Relaxed structures: Cmcm HfSi2(021) on R-3m PtCoO2(0001)

2 cells of HfSi2(021) on 9 of PtCoO2(0001), with [100] along [41-50]; the film is strained by +3.7% and +0.4% in the plane and −0.9% along its normal. The learned potential PET-MAD placed the film on the substrate, for up to three pairs of terminations. DFT then relaxed up to 6 Å on each side of the interface, with the rest of the substrate held and the rest of the film rigid, and the same atoms of each slab alone.

The interface (18 Co, 16 Hf, 36 O, 18 Pt and 32 Si atoms), relaxed in r2SCAN+rVV10:
120
Lattice="-1.4077 7.3145 0 -8.4461 0 0 0 0 38.4" pbc="T T F"
O -7.036 0.813 7.553
O -4.221 0.813 7.553
O -1.405 0.813 7.553
O -8.444 3.251 7.553
O -5.628 3.251 7.553
O -2.813 3.251 7.553
O -7.036 5.689 7.553
O -4.221 5.689 7.553
O -1.405 5.689 7.553
Co -8.444 1.625 8.423
Co -5.629 1.625 8.423
Co -2.814 1.625 8.423
Co -7.037 4.063 8.423
Co -4.221 4.063 8.423
Co -1.406 4.063 8.423
Co -8.444 6.501 8.423
Co -5.629 6.501 8.423
Co -2.814 6.501 8.423
O -7.037 2.436 9.42
O -4.221 2.436 9.42
O -1.406 2.436 9.42
O -8.444 4.874 9.42
O -5.629 4.874 9.42
O -2.814 4.874 9.42
O -9.852 7.312 9.42
O -7.037 7.312 9.42
O -4.221 7.312 9.42
Pt -7.039 2.437 11.39
Pt -4.223 2.437 11.39
Pt -1.408 2.437 11.39
Pt -8.447 4.875 11.39
Pt -5.631 4.875 11.39
Pt -2.816 4.875 11.39
Pt -7.039 7.313 11.39
Pt -4.223 7.313 11.39
Pt -1.408 7.313 11.39
O -8.445 0.008 13.387
O -5.627 0.006 13.402
O -2.822 0.012 13.397
O -7.043 2.44 13.398
O -4.222 2.439 13.403
O -1.411 2.446 13.402
O -8.435 4.875 13.394
O -5.644 4.882 13.397
O -2.821 4.869 13.388
Co -4.235 5.697 14.348
Co -1.401 5.686 14.339
Co -7.04 0.82 14.367
Co -4.225 0.815 14.385
Co -1.406 0.823 14.358
Co -8.445 3.255 14.373
Co -5.641 3.253 14.364
Co -2.813 3.255 14.374
Co -7.04 5.697 14.376
O -8.448 1.624 15.326
O -5.627 1.633 15.338
O -7.05 4.072 15.337
O -4.244 4.086 15.288
O -1.393 4.066 15.335
O -8.459 6.511 15.313
O -2.802 6.5 15.264
O -2.813 1.62 15.362
O -5.641 6.509 15.362
Pt -2.674 6.447 17.323
Pt -4.344 4.248 17.365
Pt -8.521 6.413 17.435
Pt -2.772 1.521 17.544
Pt -8.348 1.681 17.5
Pt -5.599 1.66 17.507
Pt -1.433 3.986 17.533
Pt -7.001 4.093 17.551
Pt -5.795 6.555 17.67
Si -3.156 3.334 18.956
Si -3.962 6.98 18.996
Si -6.893 2.452 19.251
Si -7.478 6.136 19.403
Hf -1.692 5.616 19.882
Hf -1 1.962 19.96
Hf -5.268 4.726 20.117
Hf -4.561 1.154 20.16
Si -7.214 0.522 20.905
Si -7.938 4.154 20.883
Si -2.895 3.454 21.227
Si -3.566 7.091 21.229
Si -5.065 2.908 22.138
Si -5.753 6.571 22.124
Si -9.089 5.841 22.51
Si -8.39 2.172 22.55
Hf -2.639 1.587 23.185
Hf -3.331 5.241 23.189
Hf -6.876 4.423 23.433
Hf -6.158 0.765 23.451
Si -0.391 0.169 24.11
Si -1.1 3.827 24.113
Si -4.451 3.087 24.472
Si -5.155 6.744 24.472
Si -6.634 2.566 25.39
Si -7.338 6.223 25.39
Si -1.541 1.834 25.744
Si -2.245 5.491 25.744
Hf -4.215 1.228 26.399
Hf -4.919 4.885 26.399
Hf -7.764 0.416 26.658
Hf -8.468 4.073 26.658
Si -2.686 3.478 27.294
Si -3.39 7.135 27.294
Si -6.011 2.735 27.721
Si -6.715 6.393 27.721
Si -8.187 2.223 28.624
Si -8.891 5.88 28.624
Si -3.209 1.474 29.035
Si -3.913 5.132 29.035
Hf -5.921 0.835 29.663
Hf -6.625 4.493 29.663
Hf -0.938 0.056 29.83
Hf -1.642 3.713 29.83
Si -4.257 3.165 30.487
Si -4.961 6.822 30.487
Si -8.015 2.259 30.935
Si -8.719 5.916 30.935

The strained slab of Cmcm HfSi2(021) alone (16 Hf and 32 Si atoms), relaxed in r2SCAN+rVV10:
48
Lattice="-1.4077 7.3145 0 -8.4461 0 0 0 0 25.6" pbc="T T F"
Si -3.112 3.421 6.797
Si -3.816 7.079 6.797
Si -6.87 2.522 7.15
Si -7.573 6.18 7.15
Hf -1.044 1.959 7.871
Hf -1.748 5.616 7.871
Hf -4.492 1.183 8.068
Hf -5.196 4.841 8.068
Si -7.19 0.547 8.647
Si -7.894 4.204 8.647
Si -2.96 3.442 9.101
Si -3.664 7.1 9.101
Si -5.115 2.945 9.995
Si -5.819 6.602 9.995
Si -8.404 2.21 10.394
Si -9.107 5.867 10.394
Hf -2.642 1.609 11.059
Hf -3.346 5.266 11.059
Hf -6.19 0.797 11.333
Hf -6.894 4.454 11.333
Si -0.403 0.194 11.971
Si -1.107 3.851 11.971
Si -4.474 3.114 12.346
Si -5.178 6.771 12.346
Si -6.656 2.593 13.264
Si -7.36 6.25 13.264
Si -1.563 1.861 13.618
Si -2.267 5.518 13.618
Hf -4.237 1.254 14.273
Hf -4.941 4.912 14.273
Hf -7.787 0.443 14.532
Hf -8.491 4.1 14.532
Si -2.709 3.505 15.168
Si -3.413 7.162 15.168
Si -6.033 2.762 15.596
Si -6.737 6.419 15.596
Si -8.209 2.25 16.499
Si -8.913 5.907 16.499
Si -3.232 1.501 16.91
Si -3.935 5.159 16.91
Hf -5.944 0.862 17.537
Hf -6.648 4.519 17.537
Hf -0.961 0.082 17.704
Hf -1.664 3.74 17.704
Si -4.28 3.192 18.361
Si -4.984 6.849 18.361
Si -8.037 2.285 18.81
Si -8.741 5.943 18.81
